Relaxed structures from a DFT study of these cases:
- the reaction Ga* + 3 F* → Ga vacancy + GaF3(g) at a top Ga atom (originally bonded to 3 F and 2 O) on fluorinated β-Ga2O3(010), with 11.6 F per nm²
- the reaction Ga* + 3 F* + 3 C2H6(g) → Ga vacancy + Ga(C2H5)3(g) + 3 HF(g) at a top Ga atom (originally bonded to 3 F and 2 O) on fluorinated β-Ga2O3(010), with 11.6 F per nm²
- the vacancy left by removing a top Ga atom (originally bonded to 3 F and 2 O) and 3 F on fluorinated β-Ga2O3(010), with 11.6 F per nm²
- gaseous Ga(C2H5)3
- the reaction Ga* + 3 F* + 3 Zn(C2H5)2(g) → Ga vacancy + Ga(C2H5)3(g) + 3 ZnF(C2H5)(g) at a top Ga atom (originally bonded to 3 F and 2 O) on fluorinated β-Ga2O3(010), with 11.6 F per nm²
- a top Ga atom (originally bonded to 3 F and 2 O) carrying 2 C2H5 (the surface has 2 F fewer) on fluorinated β-Ga2O3(010), with 11.6 F per nm²

They can include metastable forms and reference structures, such as a clean host or a free molecule. Learned potentials proposed many of the starting structures, and made any amorphous part.

A slab (C6F29Ga48H15O56), relaxed in r2SCAN+rVV10 with the first 48 atoms held:
154
Lattice="11.595 0 0 -2.9132 11.8541 0 0 0 30" pbc="T T F"
F 0.421 1.846 6.002
F 6.207 1.847 6.006
F 2.45 10.017 6.001
F 8.243 10.016 6
F 1.438 5.93 6.186
F 7.235 5.929 6.186
F 4.337 5.929 6.371
F 10.134 5.93 6.371
Ga 0.072 5.023 7.224
Ga 5.868 5.022 7.224
Ga 2.802 6.839 7.224
Ga 8.6 6.838 7.224
F 1.545 0.019 7.572
F 7.342 0.02 7.572
Ga 1.18 1.976 7.566
Ga 6.975 1.976 7.567
O 1.456 3.825 7.609
F 4.438 3.794 7.647
O 7.253 3.825 7.608
F 10.237 3.793 7.646
O 1.418 8.035 7.608
O 7.216 8.034 7.609
F -1.565 8.067 7.646
F 4.232 8.066 7.645
Ga 1.692 9.885 7.566
Ga 7.489 9.884 7.566
F 1.327 11.842 7.574
F 7.126 11.844 7.573
O 0.003 5.939 8.832
O 2.871 5.923 8.832
O 5.801 5.938 8.832
O 8.669 5.922 8.832
O 2.711 2.022 8.922
O 8.508 2.022 8.923
Ga 2.882 4.02 8.894
Ga 8.68 4.019 8.893
Ga -0.009 7.841 8.893
Ga 5.79 7.84 8.894
O 0.161 9.838 8.921
O 5.959 9.839 8.92
Ga 4.268 1.071 9.055
Ga 10.066 1.071 9.054
O 0.104 1.823 9.086
O 5.9 1.823 9.087
O 2.77 10.037 9.085
O 8.567 10.038 9.085
Ga -1.396 10.79 9.053
Ga 4.402 10.79 9.053
Ga 5.752 4.844 10.316
Ga -0.047 4.854 10.327
Ga 2.92 7.014 10.33
Ga 8.71 6.995 10.349
O 1.527 3.849 10.449
O 4.147 3.959 10.383
O 9.945 3.966 10.392
O -1.284 7.897 10.374
O 4.519 7.905 10.384
Ga 7.151 1.869 10.537
O 7.326 3.843 10.483
O 1.338 8.004 10.476
O 7.138 8.01 10.467
O 10.065 0.045 10.568
O 4.281 0.068 10.596
Ga 1.347 1.856 10.564
Ga 1.531 9.999 10.559
Ga 7.339 9.988 10.56
O -1.374 11.798 10.581
O 4.408 11.808 10.578
O 5.837 5.884 11.847
O 8.624 2.062 11.936
Ga 2.924 4.08 11.891
Ga 8.801 4.1 11.948
O 0.01 5.856 11.882
O 2.84 5.993 11.872
O 8.625 5.998 11.896
Ga -0.122 7.766 11.896
Ga 5.709 7.798 11.906
O 2.786 2.075 11.978
O 0.123 9.776 11.989
O 5.896 9.783 11.986
Ga 4.358 1.149 12.096
Ga 10.206 1.061 12.093
O 0.195 1.947 12.096
O 6.001 1.912 12.122
O 2.715 9.909 12.083
O 8.518 9.926 12.071
Ga -1.459 10.77 12.119
Ga 4.329 10.772 12.104
O 4.224 4.009 13.348
Ga 5.817 4.847 13.347
Ga 7.416 1.858 13.439
O 1.57 3.951 13.407
Ga -0.054 4.801 13.408
Ga 2.863 6.933 13.445
O 4.468 7.766 13.419
O -1.316 7.851 13.383
F 4.337 0.001 13.544
O 7.326 3.848 13.492
O 9.931 4.004 13.494
Ga 8.677 6.936 13.521
O 7.099 7.976 13.505
Ga 1.476 9.878 13.542
O 10.115 0.025 13.602
Ga 1.443 1.901 13.615
O 1.32 7.907 13.553
Ga 7.3 9.97 13.573
O -1.4 11.837 13.609
O 4.314 11.822 13.622
Ga 3.1 3.83 14.831
F 5.874 5.901 14.842
F -0.113 2.088 14.903
O 8.524 2.072 14.893
F 2.841 5.796 14.911
F 0.128 5.906 14.865
Ga -0.205 7.875 14.886
Ga 5.673 7.881 14.864
O 0.157 9.769 14.869
F 2.93 9.805 14.866
O 5.917 9.764 14.894
F 8.789 9.867 14.872
O 2.627 2.13 14.99
O 8.707 6.015 15.008
Ga 8.586 4.196 15.062
Ga 9.978 1.047 15.151
Ga 4.479 10.821 15.184
Ga -1.224 10.906 15.193
F 4.252 4.136 16.262
H 6.799 3.543 16.544
F 4.948 7.723 16.454
F 10.085 0.091 16.59
F -0.595 7.77 16.576
F 4.135 11.73 16.616
F -1.436 11.67 16.719
C 7.78 3.945 16.875
H 5.284 1.396 16.982
H 7.644 4.959 17.252
H 8.453 1.982 17.536
H 3.781 1.659 17.829
C 4.869 1.76 17.925
C 8.44 3.015 17.884
Ga 5.149 3.676 17.964
H 3.233 6.01 18.002
H 9.468 3.323 18.085
H 5.74 6.083 18.086
C 5.189 5.434 18.77
H 7.924 3.021 18.852
C 3.764 5.968 18.954
H 2.191 11.761 19.008
C 5.408 0.951 19.101
H 6.497 0.966 19.133
H 3.789 6.987 19.345
H 3.178 5.363 19.649
H 5.735 5.401 19.715
H 5.033 1.318 20.059

A slab (C6F29Ga48H15O56), relaxed in r2SCAN+rVV10 with the first 48 atoms held:
154
Lattice="11.595 0 0 -2.9132 11.8541 0 0 0 30" pbc="T T F"
F 0.421 1.846 6.002
F 6.207 1.847 6.006
F 2.45 10.017 6.001
F 8.243 10.016 6
F 1.438 5.93 6.186
F 7.235 5.929 6.186
F 4.337 5.929 6.371
F 10.134 5.93 6.371
Ga 0.072 5.023 7.224
Ga 5.868 5.022 7.224
Ga 2.802 6.839 7.224
Ga 8.6 6.838 7.224
F 1.545 0.019 7.572
F 7.342 0.02 7.572
Ga 1.18 1.976 7.566
Ga 6.975 1.976 7.567
O 1.456 3.825 7.609
F 4.438 3.794 7.647
O 7.253 3.825 7.608
F 10.237 3.793 7.646
O 1.418 8.035 7.608
O 7.216 8.034 7.609
F -1.565 8.067 7.646
F 4.232 8.066 7.645
Ga 1.692 9.885 7.566
Ga 7.489 9.884 7.566
F 1.327 11.842 7.574
F 7.126 11.844 7.573
O 0.003 5.939 8.832
O 2.871 5.923 8.832
O 5.801 5.938 8.832
O 8.669 5.922 8.832
O 2.711 2.022 8.922
O 8.508 2.022 8.923
Ga 2.882 4.02 8.894
Ga 8.68 4.019 8.893
Ga -0.009 7.841 8.893
Ga 5.79 7.84 8.894
O 0.161 9.838 8.921
O 5.959 9.839 8.92
Ga 4.268 1.071 9.055
Ga 10.066 1.071 9.054
O 0.104 1.823 9.086
O 5.9 1.823 9.087
O 2.77 10.037 9.085
O 8.567 10.038 9.085
Ga -1.396 10.79 9.053
Ga 4.402 10.79 9.053
Ga 5.752 4.844 10.316
Ga -0.046 4.853 10.327
Ga 2.92 7.01 10.333
Ga 8.709 6.997 10.347
O 4.147 3.959 10.387
O 9.945 3.967 10.393
O -1.284 7.898 10.373
O 4.518 7.904 10.382
Ga 7.151 1.87 10.537
O 1.528 3.849 10.451
O 7.326 3.844 10.482
O 1.339 8.003 10.477
O 7.137 8.009 10.465
O 10.065 0.047 10.568
O 4.281 0.068 10.596
Ga 1.346 1.858 10.565
Ga 1.532 9.999 10.559
Ga 7.337 9.989 10.557
O -1.374 11.8 10.58
O 4.407 11.809 10.577
O 5.836 5.882 11.849
O 8.624 2.065 11.937
Ga 2.927 4.077 11.9
Ga 8.801 4.102 11.948
O 0.011 5.856 11.882
O 2.838 5.989 11.877
O 8.625 5.999 11.893
Ga -0.122 7.766 11.894
Ga 5.707 7.797 11.903
O 2.787 2.076 11.981
O 0.123 9.775 11.989
O 5.894 9.784 11.982
Ga 4.359 1.148 12.097
Ga 10.206 1.063 12.093
O 0.195 1.95 12.098
O 6.001 1.913 12.122
O 2.714 9.911 12.083
O 8.516 9.925 12.066
Ga -1.46 10.769 12.115
Ga 4.327 10.774 12.105
Ga 7.415 1.86 13.44
O 1.573 3.95 13.415
O 4.228 4.007 13.366
Ga -0.049 4.801 13.409
Ga 5.818 4.851 13.351
O 4.461 7.766 13.41
O -1.318 7.852 13.379
F 4.335 0 13.544
O 7.328 3.852 13.491
O 9.933 4.009 13.495
Ga 2.86 6.928 13.451
Ga 8.673 6.941 13.515
O 7.09 7.973 13.496
Ga 1.475 9.878 13.544
O 10.118 0.026 13.601
Ga 1.443 1.901 13.617
O 1.318 7.906 13.557
Ga 7.294 9.971 13.564
O -1.403 11.835 13.604
O 4.316 11.824 13.623
F -0.113 2.083 14.91
O 8.524 2.078 14.892
Ga 3.11 3.827 14.855
F 2.85 5.791 14.919
F 0.127 5.909 14.867
F 5.858 5.903 14.853
Ga -0.211 7.874 14.884
Ga 5.663 7.886 14.853
O 0.154 9.769 14.873
F 2.929 9.805 14.86
O 5.915 9.766 14.887
F 8.782 9.847 14.855
O 2.628 2.126 14.992
O 8.694 6.021 15.003
Ga 8.593 4.2 15.057
Ga 9.975 1.046 15.152
Ga 4.477 10.821 15.185
Ga -1.239 10.892 15.182
F 4.219 4.097 16.334
F 4.899 7.758 16.427
F 10.034 0.08 16.587
H 6.815 3.565 16.554
F -0.636 7.78 16.567
F 4.111 11.73 16.61
F -1.522 11.661 16.695
C 7.8 3.962 16.876
H 7.68 4.984 17.241
H 5.647 1.416 17.44
H 3.121 1.636 17.355
H 8.45 1.994 17.543
C 8.461 3.029 17.883
Ga 5.217 3.812 18.031
H 5.464 6.285 17.973
H 9.499 3.32 18.062
C 3.642 1.423 18.289
C 5.099 1.895 18.254
H 3.598 0.341 18.434
C 5.295 5.585 18.792
H 7.964 3.049 18.859
H 3.077 1.878 19.106
H 5.63 1.633 19.173
H 4.287 5.798 19.164
H 7.346 5.55 19.545
C 6.333 5.739 19.905
H 6.318 6.755 20.304
H 6.148 5.058 20.739

A slab (C6F29Ga48H15O56), relaxed in r2SCAN+rVV10 with the first 48 atoms held:
154
Lattice="11.595 0 0 -2.9132 11.8541 0 0 0 30" pbc="T T F"
F 0.421 1.846 6.002
F 6.207 1.847 6.006
F 2.45 10.017 6.001
F 8.243 10.016 6
F 1.438 5.93 6.186
F 7.235 5.929 6.186
F 4.337 5.929 6.371
F 10.134 5.93 6.371
Ga 0.072 5.023 7.224
Ga 5.868 5.022 7.224
Ga 2.802 6.839 7.224
Ga 8.6 6.838 7.224
F 1.545 0.019 7.572
F 7.342 0.02 7.572
Ga 1.18 1.976 7.566
Ga 6.975 1.976 7.567
O 1.456 3.825 7.609
F 4.438 3.794 7.647
O 7.253 3.825 7.608
F 10.237 3.793 7.646
O 1.418 8.035 7.608
O 7.216 8.034 7.609
F -1.565 8.067 7.646
F 4.232 8.066 7.645
Ga 1.692 9.885 7.566
Ga 7.489 9.884 7.566
F 1.327 11.842 7.574
F 7.126 11.844 7.573
O 0.003 5.939 8.832
O 2.871 5.923 8.832
O 5.801 5.938 8.832
O 8.669 5.922 8.832
O 2.711 2.022 8.922
O 8.508 2.022 8.923
Ga 2.882 4.02 8.894
Ga 8.68 4.019 8.893
Ga -0.009 7.841 8.893
Ga 5.79 7.84 8.894
O 0.161 9.838 8.921
O 5.959 9.839 8.92
Ga 4.268 1.071 9.055
Ga 10.066 1.071 9.054
O 0.104 1.823 9.086
O 5.9 1.823 9.087
O 2.77 10.037 9.085
O 8.567 10.038 9.085
Ga -1.396 10.79 9.053
Ga 4.402 10.79 9.053
Ga -0.03 4.849 10.314
Ga 5.74 4.848 10.317
Ga 2.919 7.006 10.337
O 1.533 3.853 10.447
O 4.142 3.969 10.404
O 9.959 3.958 10.356
Ga 8.71 6.989 10.368
O -1.291 7.903 10.382
O 4.519 7.91 10.384
O 7.325 3.846 10.464
O 1.345 8.014 10.479
O 7.139 8.008 10.482
O 10.054 0.048 10.578
O 4.282 0.058 10.595
Ga 1.343 1.865 10.557
Ga 7.143 1.857 10.558
Ga 1.542 9.998 10.56
Ga 7.342 9.993 10.564
O -1.375 11.8 10.569
O 4.415 11.801 10.579
Ga 8.786 4.075 11.849
O 0.042 5.887 11.846
O 2.786 2.07 11.933
O 5.846 5.888 11.853
O 2.865 6 11.886
O 8.642 5.988 11.927
Ga -0.133 7.778 11.903
Ga 5.706 7.8 11.902
O 8.581 2.058 11.995
Ga 2.94 4.079 11.957
O 0.116 9.769 11.996
O 5.917 9.781 12.022
Ga 4.343 1.148 12.099
Ga 10.172 1.074 12.107
O 0.181 1.922 12.078
O 5.983 1.905 12.101
O 2.737 9.925 12.097
O 8.515 9.923 12.077
Ga -1.464 10.776 12.098
Ga 4.354 10.791 12.111
O 10.049 3.99 13.315
Ga 5.801 4.843 13.347
O 1.597 3.901 13.381
O 7.361 3.885 13.4
O 4.242 3.97 13.411
Ga 0.064 4.825 13.352
O -1.319 7.793 13.439
O 4.501 7.803 13.419
Ga 2.889 6.949 13.458
O 1.325 7.934 13.544
Ga 1.475 9.887 13.531
F 1.445 11.832 13.531
Ga 1.478 1.931 13.559
Ga 7.242 1.905 13.566
Ga 8.693 6.863 13.6
O 7.157 7.941 13.584
Ga 7.342 9.968 13.599
O -1.429 11.839 13.571
O 4.399 11.847 13.64
O 10.117 0.058 13.651
Ga 8.792 4.104 14.704
F 0.09 5.886 14.844
O 2.741 1.944 14.851
F -0.052 2.146 14.939
F 2.839 5.925 14.903
F 5.895 5.871 14.859
Ga -0.144 7.884 14.894
Ga 5.692 7.854 14.877
O 5.97 9.746 14.937
O 0.171 9.794 14.883
F 2.944 9.853 14.913
F 8.816 9.875 14.872
F 5.923 2.046 14.97
O 8.627 2.278 14.977
Ga 3.425 3.568 15.097
O 8.7 5.825 15.091
Ga 4.53 10.786 15.136
Ga 10.049 1.117 15.163
Ga -1.197 10.962 15.162
H 1.378 11.709 16.312
F 4.971 7.721 16.467
F 9.915 0.204 16.627
F -0.536 7.751 16.583
F 4.235 11.817 16.563
F -1.604 11.693 16.672
H 4.33 5.218 16.797
Ga 5.92 1.588 16.928
C 3.817 4.261 16.873
H 7.114 3.787 17.05
H 3.441 1.129 17.146
C 4.335 0.506 17.191
H 1.825 5.1 17.164
H 4.481 3.567 17.396
H 8.157 2.465 17.595
C 2.497 4.386 17.643
C 7.155 2.893 17.688
H 1.978 3.427 17.714
H 0.571 10.905 18.549
H 2.333 10.871 18.512
C 1.463 11.53 18.476
H 2.678 4.741 18.66
C 6.857 3.27 19.141
H 5.865 3.712 19.252
H 4.403 0.309 19.365
H 7.579 3.999 19.513
H 6.905 2.399 19.797

A slab (C6F29Ga48H15O56), relaxed in r2SCAN+rVV10 with the first 48 atoms held:
154
Lattice="11.595 0 0 -2.9132 11.8541 0 0 0 30" pbc="T T F"
F 0.421 1.846 6.002
F 6.207 1.847 6.006
F 2.45 10.017 6.001
F 8.243 10.016 6
F 1.438 5.93 6.186
F 7.235 5.929 6.186
F 4.337 5.929 6.371
F 10.134 5.93 6.371
Ga 0.072 5.023 7.224
Ga 5.868 5.022 7.224
Ga 2.802 6.839 7.224
Ga 8.6 6.838 7.224
F 1.545 0.019 7.572
F 7.342 0.02 7.572
Ga 1.18 1.976 7.566
Ga 6.975 1.976 7.567
O 1.456 3.825 7.609
F 4.438 3.794 7.647
O 7.253 3.825 7.608
F 10.237 3.793 7.646
O 1.418 8.035 7.608
O 7.216 8.034 7.609
F -1.565 8.067 7.646
F 4.232 8.066 7.645
Ga 1.692 9.885 7.566
Ga 7.489 9.884 7.566
F 1.327 11.842 7.574
F 7.126 11.844 7.573
O 0.003 5.939 8.832
O 2.871 5.923 8.832
O 5.801 5.938 8.832
O 8.669 5.922 8.832
O 2.711 2.022 8.922
O 8.508 2.022 8.923
Ga 2.882 4.02 8.894
Ga 8.68 4.019 8.893
Ga -0.009 7.841 8.893
Ga 5.79 7.84 8.894
O 0.161 9.838 8.921
O 5.959 9.839 8.92
Ga 4.268 1.071 9.055
Ga 10.066 1.071 9.054
O 0.104 1.823 9.086
O 5.9 1.823 9.087
O 2.77 10.037 9.085
O 8.567 10.038 9.085
Ga -1.396 10.79 9.053
Ga 4.402 10.79 9.053
Ga -0.047 4.836 10.301
Ga 5.768 4.847 10.313
Ga 2.919 7.024 10.323
O 4.169 3.935 10.368
O 9.944 3.966 10.373
Ga 8.708 6.999 10.354
O -1.291 7.905 10.367
O 4.526 7.898 10.387
Ga 1.345 1.83 10.549
Ga 7.153 1.844 10.541
O 1.539 3.833 10.451
O 7.326 3.834 10.452
O 1.345 8.019 10.475
O 7.143 8.023 10.48
O 10.066 0.046 10.569
O 4.258 0.072 10.592
Ga 1.531 10.004 10.563
Ga 7.352 9.999 10.582
O -1.371 11.785 10.608
O 4.408 11.79 10.599
Ga 2.965 4.07 11.834
O 0.069 5.895 11.809
O 5.821 5.874 11.847
O 8.627 2.054 11.93
Ga 8.75 4.1 11.899
O 2.851 5.98 11.87
O 8.602 5.998 11.891
Ga -0.15 7.798 11.893
Ga 5.728 7.799 11.91
O 0.1 9.778 11.987
O 5.898 9.789 12.012
Ga 10.192 1.045 12.112
Ga 4.372 1.132 12.095
O 0.193 1.921 12.051
O 5.998 1.905 12.11
O 2.787 2.071 12.055
O 2.704 9.962 12.084
O 8.516 9.968 12.117
Ga -1.452 10.805 12.204
Ga 4.336 10.805 12.183
O 10.008 4.064 13.332
Ga -0.014 4.891 13.328
O 7.346 3.839 13.374
O 1.574 3.953 13.364
O 4.224 4.011 13.367
Ga 5.856 4.839 13.355
Ga 2.865 7.001 13.395
O -1.351 7.715 13.401
O 4.482 7.749 13.396
Ga 7.43 1.903 13.459
O 1.299 7.898 13.516
O 7.094 7.934 13.544
F 4.323 0.044 13.58
O 10.092 0.054 13.643
Ga 1.374 1.889 13.586
Ga 8.624 6.833 13.581
Ga 1.497 9.903 13.574
Ga 7.275 9.98 13.611
O 1.528 0.022 13.73
O 7.249 0.033 13.699
F -0.145 2.288 14.66
Ga 2.938 4.005 14.667
F 3.011 9.724 14.713
F 0.157 5.907 14.833
O 0.079 9.782 14.763
O 8.613 2.242 14.88
F 5.739 5.854 14.861
Ga -0.216 7.93 14.858
Ga 5.633 7.885 14.879
O 5.862 9.74 14.875
F 8.791 9.801 14.874
Ga 9.044 4.095 14.992
F 2.893 5.845 14.959
O 8.519 5.813 15.033
Ga 10.018 1.066 15.239
O 2.578 2.311 15.157
H 5.316 2.058 15.324
Ga 4.53 10.931 15.337
Ga -1.334 10.943 15.392
F 11.416 0.313 16.118
H 5.304 3.671 16.089
F 8.816 0.076 16.282
C 5.513 2.603 16.256
H 1.058 4.349 16.338
F 10.082 3.751 16.411
H 6.581 2.525 16.474
F 4.944 7.685 16.477
F -0.593 7.751 16.553
F 3.383 11.437 16.564
Ga 2.756 1.992 17.066
H -0.201 10.076 17.308
C -0.753 11.022 17.271
C 4.684 2.026 17.403
C 1.33 4.287 17.397
H 0.075 11.74 17.425
H 5.037 1.019 17.625
H 0.269 2.409 17.594
H 2.324 4.731 17.555
C 1.222 2.839 17.894
H 0.614 4.951 17.887
H 9.047 10.308 18.235
H 4.825 2.621 18.311
H 0.596 0.18 18.417
C -1.794 11.081 18.379
H 1.306 2.784 18.98
H -1.32 10.906 19.348

A slab (C6F29Ga48H15O56), relaxed in r2SCAN+rVV10 with the first 48 atoms held:
154
Lattice="11.595 0 0 -2.9132 11.8541 0 0 0 30" pbc="T T F"
F 0.421 1.846 6.002
F 6.207 1.847 6.006
F 2.45 10.017 6.001
F 8.243 10.016 6
F 1.438 5.93 6.186
F 7.235 5.929 6.186
F 4.337 5.929 6.371
F 10.134 5.93 6.371
Ga 0.072 5.023 7.224
Ga 5.868 5.022 7.224
Ga 2.802 6.839 7.224
Ga 8.6 6.838 7.224
F 1.545 0.019 7.572
F 7.342 0.02 7.572
Ga 1.18 1.976 7.566
Ga 6.975 1.976 7.567
O 1.456 3.825 7.609
F 4.438 3.794 7.647
O 7.253 3.825 7.608
F 10.237 3.793 7.646
O 1.418 8.035 7.608
O 7.216 8.034 7.609
F -1.565 8.067 7.646
F 4.232 8.066 7.645
Ga 1.692 9.885 7.566
Ga 7.489 9.884 7.566
F 1.327 11.842 7.574
F 7.126 11.844 7.573
O 0.003 5.939 8.832
O 2.871 5.923 8.832
O 5.801 5.938 8.832
O 8.669 5.922 8.832
O 2.711 2.022 8.922
O 8.508 2.022 8.923
Ga 2.882 4.02 8.894
Ga 8.68 4.019 8.893
Ga -0.009 7.841 8.893
Ga 5.79 7.84 8.894
O 0.161 9.838 8.921
O 5.959 9.839 8.92
Ga 4.268 1.071 9.055
Ga 10.066 1.071 9.054
O 0.104 1.823 9.086
O 5.9 1.823 9.087
O 2.77 10.037 9.085
O 8.567 10.038 9.085
Ga -1.396 10.79 9.053
Ga 4.402 10.79 9.053
Ga 5.738 4.847 10.323
Ga -0.033 4.854 10.328
Ga 8.716 7.002 10.334
O 1.534 3.857 10.447
O 4.134 3.986 10.415
O 9.942 3.985 10.382
Ga 2.896 6.978 10.356
O -1.288 7.902 10.392
O 4.502 7.882 10.364
O 7.326 3.865 10.481
O 1.335 7.995 10.465
O 7.134 8.014 10.49
Ga 1.515 9.994 10.536
Ga 7.352 9.992 10.54
O 10.043 0.039 10.572
O 4.28 0.051 10.577
Ga 1.358 1.86 10.552
Ga 7.131 1.879 10.562
O -1.399 11.787 10.592
O 4.419 11.822 10.564
Ga 8.783 4.083 11.905
O 0.02 5.891 11.867
O 5.865 5.888 11.866
O 2.873 5.992 11.927
O 8.636 6.017 11.908
Ga -0.093 7.795 11.925
Ga 5.64 7.781 11.87
O 0.14 1.957 12.031
O 2.797 2.066 11.962
O 8.566 2.085 11.987
Ga 2.944 4.069 11.981
O 0.102 9.773 11.958
O 5.862 9.779 11.965
O 2.759 9.852 12.015
Ga 4.35 1.056 12.141
Ga 10.141 1.099 12.079
O 5.967 1.929 12.083
O 8.499 9.926 12.11
Ga 4.296 10.816 12.085
Ga -1.461 10.791 12.169
O 1.58 3.87 13.367
O 4.291 3.995 13.44
O 10.015 4.055 13.387
Ga 0.067 4.834 13.382
Ga 5.86 4.888 13.39
Ga 8.712 7.051 13.421
O 4.516 7.783 13.416
Ga 7.118 10.019 13.432
Ga 1.393 1.977 13.514
O 7.413 3.923 13.526
Ga 2.875 6.937 13.519
O -1.303 7.914 13.471
O 1.311 7.939 13.514
Ga 1.553 9.912 13.483
O 1.431 0.024 13.638
O 10.123 0.046 13.6
Ga 7.186 1.89 13.573
O 7.173 8.033 13.618
O 1.424 11.814 13.594
O 4.359 11.825 13.617
F 5.728 2.152 14.847
F 0.033 5.909 14.826
Ga -0.036 11.773 14.844
O 2.747 1.826 14.869
F -0.073 2.139 14.869
O 8.563 2.084 14.898
Ga 8.884 3.963 14.867
F 5.973 5.953 14.875
F 8.65 5.952 14.894
Ga 5.661 7.907 14.895
F 3.035 9.705 14.854
O 5.961 9.812 14.908
O 0.267 9.922 14.853
Ga 4.033 3.07 15.028
F 2.909 6.034 15.021
Ga -0.103 8.025 14.959
Ga 10.04 1.06 15.155
Ga 4.474 10.83 15.174
F 4.315 3.856 16.54
F 9.538 4.071 16.486
F 5.1 7.84 16.544
F 10.373 0.092 16.556
F 4.191 11.698 16.643
F -0.343 11.771 16.709
C -0.368 7.899 16.894
H -1.373 8.295 17.079
H 0.368 8.649 17.232
H -0.849 5.826 17.299
H 2.54 9.036 17.294
H 0.867 6.198 17.428
C -0.135 6.582 17.621
H 9.012 10.236 17.925
H 2.178 11.449 17.981
Ga -0.133 10.59 18.228
C 2.572 9.347 18.339
H 0.583 0.784 18.612
H 3.624 9.502 18.586
C 1.777 10.631 18.585
H -0.248 6.712 18.701
C -1.982 10.494 18.801
H 2.21 8.511 18.941
C -2.432 11.849 19.358
H -2.105 9.693 19.534
H 1.87 10.941 19.631
H 8.109 11.813 19.64
H 1.051 0.287 20.243

A slab (C6F29Ga48H15O56), relaxed in r2SCAN+rVV10 with the first 48 atoms held:
154
Lattice="11.595 0 0 -2.9132 11.8541 0 0 0 30" pbc="T T F"
F 0.421 1.846 6.002
F 6.207 1.847 6.006
F 2.45 10.017 6.001
F 8.243 10.016 6
F 1.438 5.93 6.186
F 7.235 5.929 6.186
F 4.337 5.929 6.371
F 10.134 5.93 6.371
Ga 0.072 5.023 7.224
Ga 5.868 5.022 7.224
Ga 2.802 6.839 7.224
Ga 8.6 6.838 7.224
F 1.545 0.019 7.572
F 7.342 0.02 7.572
Ga 1.18 1.976 7.566
Ga 6.975 1.976 7.567
O 1.456 3.825 7.609
F 4.438 3.794 7.647
O 7.253 3.825 7.608
F 10.237 3.793 7.646
O 1.418 8.035 7.608
O 7.216 8.034 7.609
F -1.565 8.067 7.646
F 4.232 8.066 7.645
Ga 1.692 9.885 7.566
Ga 7.489 9.884 7.566
F 1.327 11.842 7.574
F 7.126 11.844 7.573
O 0.003 5.939 8.832
O 2.871 5.923 8.832
O 5.801 5.938 8.832
O 8.669 5.922 8.832
O 2.711 2.022 8.922
O 8.508 2.022 8.923
Ga 2.882 4.02 8.894
Ga 8.68 4.019 8.893
Ga -0.009 7.841 8.893
Ga 5.79 7.84 8.894
O 0.161 9.838 8.921
O 5.959 9.839 8.92
Ga 4.268 1.071 9.055
Ga 10.066 1.071 9.054
O 0.104 1.823 9.086
O 5.9 1.823 9.087
O 2.77 10.037 9.085
O 8.567 10.038 9.085
Ga -1.396 10.79 9.053
Ga 4.402 10.79 9.053
Ga 5.737 4.846 10.322
Ga -0.032 4.855 10.329
Ga 8.712 7.011 10.319
O 4.129 3.992 10.42
O 9.948 3.977 10.377
Ga 2.899 6.977 10.363
O -1.291 7.913 10.38
O 4.506 7.877 10.37
O 1.531 3.853 10.452
O 7.326 3.865 10.474
O 1.33 7.995 10.473
O 7.137 8.023 10.488
Ga 1.522 9.987 10.545
Ga 7.352 9.997 10.543
O 4.276 0.039 10.563
O 10.039 0.041 10.571
Ga 1.358 1.856 10.557
Ga 7.137 1.877 10.556
O -1.393 11.781 10.601
O 4.408 11.819 10.567
Ga 8.784 4.082 11.896
O 0.017 5.897 11.867
O 5.861 5.889 11.861
O 2.847 5.998 11.94
O 8.636 6.012 11.88
Ga -0.112 7.799 11.91
Ga 5.644 7.786 11.887
O 0.153 1.922 12.047
O 2.801 2.063 11.969
O 8.569 2.085 11.98
Ga 2.942 4.069 11.99
O 0.104 9.769 12.004
O 2.759 9.827 12.019
O 5.857 9.789 11.958
Ga 4.356 1.058 12.108
Ga 10.138 1.094 12.082
O 5.965 1.936 12.069
O 8.5 9.952 12.122
Ga 4.284 10.812 12.091
Ga -1.454 10.81 12.197
O 1.572 3.858 13.365
O 4.287 3.998 13.443
O 10.023 4.048 13.372
Ga 0.068 4.832 13.379
Ga 5.857 4.886 13.38
Ga 8.678 7.061 13.378
O 4.494 7.78 13.424
O -1.339 7.934 13.416
Ga 7.107 10.027 13.43
Ga 1.395 1.964 13.535
O 7.415 3.924 13.504
Ga 2.85 6.944 13.533
O 7.125 8.019 13.549
Ga 1.551 9.883 13.509
O 1.435 11.77 13.52
O 10.132 0.052 13.608
Ga 7.186 1.901 13.563
O 1.275 7.958 13.579
O 4.37 11.841 13.612
O 1.517 0.014 13.69
F 5.722 2.156 14.82
F 0.082 5.918 14.82
F 8.626 5.941 14.831
F 3.058 9.742 14.807
Ga 3.042 0.021 14.866
O 2.743 1.874 14.907
F -0.068 2.112 14.894
O 8.554 2.104 14.897
Ga 8.889 3.97 14.853
F 5.975 5.949 14.861
Ga 5.65 7.901 14.893
O 5.949 9.801 14.89
F 2.919 6.03 15.027
Ga -0.232 7.986 14.965
Ga 4.054 3.1 15.053
O 0.309 9.928 15.07
Ga 10.018 1.066 15.163
Ga 4.494 10.866 15.183
H 8.387 8.082 15.919
F 4.272 0.029 16.312
F 9.611 4.129 16.437
H 9.221 9.565 16.394
H -1.665 11.69 16.45
F 10.23 0.052 16.549
F 4.368 3.911 16.54
F 5.219 7.799 16.576
C 9.092 8.507 16.639
C -1.189 7.721 16.653
H 2.423 8.107 16.669
F 4.265 11.697 16.673
H -1.366 6.65 16.75
Ga 0.921 10.117 17.107
H 2.198 1.013 17.389
C 1.589 0.112 17.465
H -0.571 8.013 17.504
C 2.353 8.849 17.47
H 3.299 9.396 17.453
H 8.588 8.463 17.607
H 0.666 0.38 17.981
C -0.573 10.83 18.154
H -1.252 10.032 18.455
C 2.184 8.149 18.821
H 1.27 7.552 18.864
H 3.021 7.471 19.001
H -0.121 11.202 19.079
H 2.151 8.861 19.648
